Relaxed structures from a DFT study of the etch step (*Si)2(*SiH)Si(NH2) + H2O(g) + H2O(g) → (*Si)(*SiH)Si(NH2)(OH) + *SiH + H2O(g) (H2O breaking the Si-Si back bond, with a second H2O as the proton's relay) on Si(100)-(2×1), with one NH2 and one H on each dimer, and every NH2 on the same side of the row

They can include metastable forms, forms that only their symmetry keeps from distorting, and reference structures, such as a clean host or a free molecule. Many lattices were held, and may come from another functional. Learned potentials proposed many of the starting structures, and made any amorphous part.

A slab (30 H, 4 N, 1 O and 56 Si atoms), relaxed in r2SCAN+rVV10 with the first 32 atoms held:
91
Lattice="10.8715 0 0 0 10.8715 0 0 0 27.5" pbc="T T F"
H 0.806 0.806 6.005
H 6.239 0.804 6
H 1.912 1.912 6.005
H 7.35 1.914 6
H 3.524 3.524 6.005
H 8.957 3.522 6
H 4.63 4.63 6.005
H 10.068 4.632 6
H 0.804 6.239 6
H 6.242 6.242 6.005
H 7.348 7.348 6.005
H 1.914 7.35 6
H 3.522 8.957 6
H 8.959 8.959 6.005
H 4.632 10.068 6
H 10.066 10.066 6.005
Si 0 0 6.928
Si 5.436 0 6.928
Si 2.718 2.718 6.928
Si 8.154 2.718 6.928
Si 0 5.436 6.928
Si 5.436 5.436 6.928
Si 2.718 8.154 6.928
Si 8.154 8.154 6.928
Si 4.077 1.359 8.287
Si 9.513 1.359 8.287
Si 1.359 4.077 8.287
Si 6.795 4.077 8.287
Si 4.077 6.795 8.287
Si 9.513 6.795 8.287
Si 1.359 9.513 8.287
Si 6.795 9.513 8.287
Si 8.13 0.028 9.639
Si 5.461 2.708 9.639
Si 10.854 2.735 9.633
Si 8.138 5.428 9.635
Si 2.7 5.463 9.643
Si 0.037 8.135 9.638
Si 5.41 8.17 9.656
Si 2.75 10.822 9.652
Si 1.371 1.347 10.904
Si 4.104 4.107 10.921
Si 9.529 9.523 10.899
Si 9.47 4.069 11.017
Si 6.763 6.786 10.961
Si 6.788 1.366 11.07
Si 1.376 6.806 11.085
Si 4.069 9.47 11.123
Si 2.757 2.713 12.183
Si 8.172 8.167 12.202
Si 0.02 10.868 12.235
Si 5.411 5.434 12.336
Si 10.802 5.447 12.366
Si 5.432 0.009 12.464
Si 8.167 2.715 12.461
Si 2.742 8.083 12.586
Si 1.33 3.974 13.511
Si 9.6 1.297 13.715
Si 4.015 1.459 13.715
Si 6.776 4.143 13.746
Si 9.459 6.884 13.686
Si 6.927 9.496 13.663
Si 1.305 9.592 13.738
Si 4.185 6.67 13.949
H 2.204 4.895 14.288
Si 2.218 0.539 14.929
Si 0.531 2.26 14.891
Si 7.673 6.001 14.911
Si 5.992 7.796 14.944
Si 10.376 8.665 14.926
Si 5.092 3.1 15.016
Si 8.695 10.389 14.95
Si 3.938 5.057 15.812
H 5.669 2.455 16.244
H 2.566 0.212 16.347
H 8.087 5.633 16.31
H 10.719 8.278 16.33
N 0.356 2.954 16.499
H 1.886 4.181 16.52
N 5.573 8.506 16.457
H 10.505 3.662 16.586
N 8.401 10.849 16.603
O 2.559 4.874 16.676
H 7.751 0.726 16.802
H 6.083 9.306 16.801
H 5.95 5.627 17.022
N 4.942 5.651 17.103
H 5.178 7.922 17.182
H 0.246 2.294 17.262
H 8.356 10.133 17.316
H 4.657 5.3 18.01

A slab (30 H, 4 N, 1 O and 56 Si atoms), relaxed in r2SCAN+rVV10 with the first 32 atoms held:
91
Lattice="10.8715 0 0 0 10.8715 0 0 0 27.5" pbc="T T F"
H 0.806 0.806 6.005
H 6.239 0.804 6
H 1.912 1.912 6.005
H 7.35 1.914 6
H 3.524 3.524 6.005
H 8.957 3.522 6
H 4.63 4.63 6.005
H 10.068 4.632 6
H 0.804 6.239 6
H 6.242 6.242 6.005
H 7.348 7.348 6.005
H 1.914 7.35 6
H 3.522 8.957 6
H 8.959 8.959 6.005
H 4.632 10.068 6
H 10.066 10.066 6.005
Si 0 0 6.928
Si 5.436 0 6.928
Si 2.718 2.718 6.928
Si 8.154 2.718 6.928
Si 0 5.436 6.928
Si 5.436 5.436 6.928
Si 2.718 8.154 6.928
Si 8.154 8.154 6.928
Si 4.077 1.359 8.287
Si 9.513 1.359 8.287
Si 1.359 4.077 8.287
Si 6.795 4.077 8.287
Si 4.077 6.795 8.287
Si 9.513 6.795 8.287
Si 1.359 9.513 8.287
Si 6.795 9.513 8.287
Si 8.13 0.03 9.639
Si 5.46 2.712 9.641
Si 10.854 2.734 9.633
Si 8.138 5.425 9.632
Si 2.701 5.462 9.646
Si 0.042 8.134 9.638
Si 5.41 8.168 9.654
Si 2.747 10.823 9.653
Si 1.37 1.351 10.908
Si 4.106 4.111 10.93
Si 9.534 9.525 10.892
Si 9.468 4.067 11.015
Si 6.764 6.782 10.956
Si 6.79 1.373 11.07
Si 1.376 6.801 11.089
Si 4.064 9.464 11.12
Si 0.014 -0.001 12.238
Si 2.753 2.719 12.19
Si 8.182 8.159 12.184
Si 5.422 5.435 12.346
Si 5.427 0.01 12.447
Si 10.792 5.448 12.366
Si 8.169 2.72 12.469
Si 2.742 8.077 12.593
Si 1.316 3.976 13.516
Si 6.918 9.484 13.622
Si 9.589 1.286 13.729
Si 4.013 1.449 13.709
Si 9.438 6.872 13.688
Si 1.292 9.583 13.736
Si 6.781 4.145 13.762
Si 4.194 6.667 13.966
H 2.164 4.901 14.311
Si 2.211 0.532 14.917
Si 0.523 2.253 14.892
Si 6.026 7.781 14.931
Si 10.359 8.658 14.92
Si 8.652 10.358 14.931
Si 5.096 3.079 15.007
Si 7.67 5.994 14.96
Si 3.969 5.027 15.808
H 5.676 2.433 16.236
H 2.565 0.204 16.336
H 8.152 5.657 16.334
H 10.705 8.282 16.328
N 0.362 2.925 16.51
H 1.9 4.178 16.507
N 5.653 8.377 16.541
H 10.489 3.601 16.649
N 8.1 10.625 16.575
H 7.448 0.52 16.703
O 2.599 4.836 16.689
H 4.731 8.784 16.651
N 5.193 5.521 16.908
H 6.348 9.033 16.892
H 5.345 6.499 17.156
H 0.374 2.282 17.292
H 8.814 10.681 17.291
H 5.387 4.904 17.686

A slab (30 H, 4 N, 1 O and 56 Si atoms), relaxed in r2SCAN+rVV10 with the first 32 atoms held:
91
Lattice="10.8715 0 0 0 10.8715 0 0 0 27.5" pbc="T T F"
H 0.806 0.806 6.006
H 6.239 0.804 6
H 1.912 1.912 6.006
H 7.35 1.914 6
H 3.524 3.524 6.006
H 8.957 3.522 6
H 4.63 4.63 6.006
H 10.068 4.632 6
H 0.804 6.239 6
H 6.242 6.242 6.006
H 7.348 7.348 6.006
H 1.914 7.35 6
H 3.522 8.957 6
H 8.959 8.959 6.006
H 4.632 10.068 6
H 10.066 10.066 6.006
Si 0 0 6.928
Si 5.436 0 6.928
Si 2.718 2.718 6.928
Si 8.154 2.718 6.928
Si 0 5.436 6.928
Si 5.436 5.436 6.928
Si 2.718 8.154 6.928
Si 8.154 8.154 6.928
Si 4.077 1.359 8.287
Si 9.513 1.359 8.287
Si 1.359 4.077 8.287
Si 6.795 4.077 8.287
Si 4.077 6.795 8.287
Si 9.513 6.795 8.287
Si 1.359 9.513 8.287
Si 6.795 9.513 8.287
Si 8.131 0.029 9.64
Si 5.462 2.708 9.641
Si 10.854 2.735 9.634
Si 8.139 5.427 9.635
Si 2.7 5.464 9.644
Si 0.039 8.135 9.64
Si 5.411 8.17 9.656
Si 2.749 10.822 9.652
Si 1.369 1.347 10.906
Si 4.103 4.108 10.923
Si 9.53 9.524 10.899
Si 9.471 4.068 11.02
Si 6.763 6.783 10.959
Si 6.789 1.366 11.073
Si 1.378 6.805 11.088
Si 4.067 9.469 11.122
Si 2.754 2.713 12.184
Si 8.173 8.162 12.197
Si 0.018 10.868 12.24
Si 5.408 5.439 12.338
Si 10.805 5.446 12.371
Si 5.432 0.005 12.462
Si 8.168 2.716 12.467
Si 2.745 8.083 12.588
Si 1.334 3.975 13.519
Si 9.603 1.297 13.725
Si 4.017 1.458 13.711
Si 6.772 4.144 13.746
Si 9.465 6.89 13.686
Si 6.933 9.493 13.656
Si 1.299 9.586 13.74
Si 4.197 6.682 13.957
H 2.217 4.894 14.289
Si 2.219 0.536 14.923
Si 0.536 2.261 14.9
Si 7.687 5.993 14.913
Si 10.367 8.672 14.936
Si 5.089 3.099 15.017
Si 6.033 7.785 14.957
Si 8.68 10.399 14.955
Si 3.945 5.062 15.813
H 5.667 2.453 16.244
H 2.579 0.206 16.339
H 8.099 5.624 16.311
H 10.721 8.273 16.331
N 0.369 2.939 16.514
H 1.895 4.197 16.528
H 10.518 3.644 16.621
N 5.821 8.45 16.554
H 5.491 9.407 16.584
N 8.322 10.868 16.591
H 7.848 0.883 16.714
O 2.564 4.895 16.678
H 5.971 5.564 17.036
N 4.964 5.641 17.101
H 5.282 7.862 17.183
H 7.866 10.161 17.158
H 0.281 2.274 17.275
H 4.651 5.334 18.014

A slab (30 H, 4 N, 1 O and 56 Si atoms), relaxed in r2SCAN+rVV10 with the first 32 atoms held:
91
Lattice="10.8715 0 0 0 10.8715 0 0 0 27.5" pbc="T T F"
H 0.806 0.806 6.005
H 6.239 0.804 6
H 1.912 1.912 6.005
H 7.35 1.914 6
H 3.524 3.524 6.005
H 8.957 3.522 6
H 4.63 4.63 6.005
H 10.068 4.632 6
H 0.804 6.239 6
H 6.242 6.242 6.005
H 7.348 7.348 6.005
H 1.914 7.35 6
H 3.522 8.957 6
H 8.959 8.959 6.005
H 4.632 10.068 6
H 10.066 10.066 6.005
Si 0 0 6.928
Si 5.436 0 6.928
Si 2.718 2.718 6.928
Si 8.154 2.718 6.928
Si 0 5.436 6.928
Si 5.436 5.436 6.928
Si 2.718 8.154 6.928
Si 8.154 8.154 6.928
Si 4.077 1.359 8.287
Si 9.513 1.359 8.287
Si 1.359 4.077 8.287
Si 6.795 4.077 8.287
Si 4.077 6.795 8.287
Si 9.513 6.795 8.287
Si 1.359 9.513 8.287
Si 6.795 9.513 8.287
Si 2.729 0.015 9.632
Si 8.124 0.023 9.639
Si 5.442 2.693 9.64
Si 2.691 5.452 9.645
Si 0.02 8.111 9.637
Si 5.419 8.173 9.633
Si 10.857 2.744 9.654
Si 8.203 5.407 9.653
Si 4.042 4.048 10.93
Si 6.804 6.784 10.907
Si 9.5 9.491 10.892
Si 1.372 1.39 10.956
Si 4.087 9.558 11.016
Si 6.781 1.364 11.07
Si 9.561 4.089 11.119
Si 1.354 6.779 11.088
Si 5.435 5.401 12.189
Si 8.154 8.14 12.238
Si 10.866 10.844 12.184
Si 2.718 2.733 12.348
Si 8.142 2.727 12.447
Si 2.706 8.233 12.367
Si 5.433 10.858 12.47
Si 0.077 5.412 12.591
Si 4.177 6.836 13.516
Si 9.54 1.236 13.622
Si 6.703 4.14 13.709
Si 9.443 6.861 13.735
Si 6.865 9.435 13.729
Si 1.281 9.588 13.687
Si 4.008 1.375 13.765
Si 1.485 3.961 13.969
H 3.254 5.983 14.308
Si 0.37 2.128 14.932
Si 7.623 5.94 14.916
Si 5.899 7.627 14.892
Si 10.367 8.666 14.919
Si 8.666 10.372 14.931
Si 2.158 0.484 14.959
Si 5.073 3.062 15.011
Si 3.123 4.19 15.812
H 5.721 2.482 16.239
H 2.496 0.001 16.332
H 7.953 5.582 16.334
H 10.743 8.321 16.327
N 10.645 2.499 16.543
H 3.973 6.259 16.512
N 5.217 7.789 16.506
N 8.398 0.049 16.577
H 10.229 3.417 16.649
H 4.54 8.534 16.633
H 7.623 0.692 16.707
O 3.309 5.563 16.688
H 9.994 1.799 16.894
N 2.629 2.966 16.912
H 1.652 2.814 17.16
H 5.855 7.787 17.292
H 8.355 10.206 17.293
H 3.246 2.775 17.691
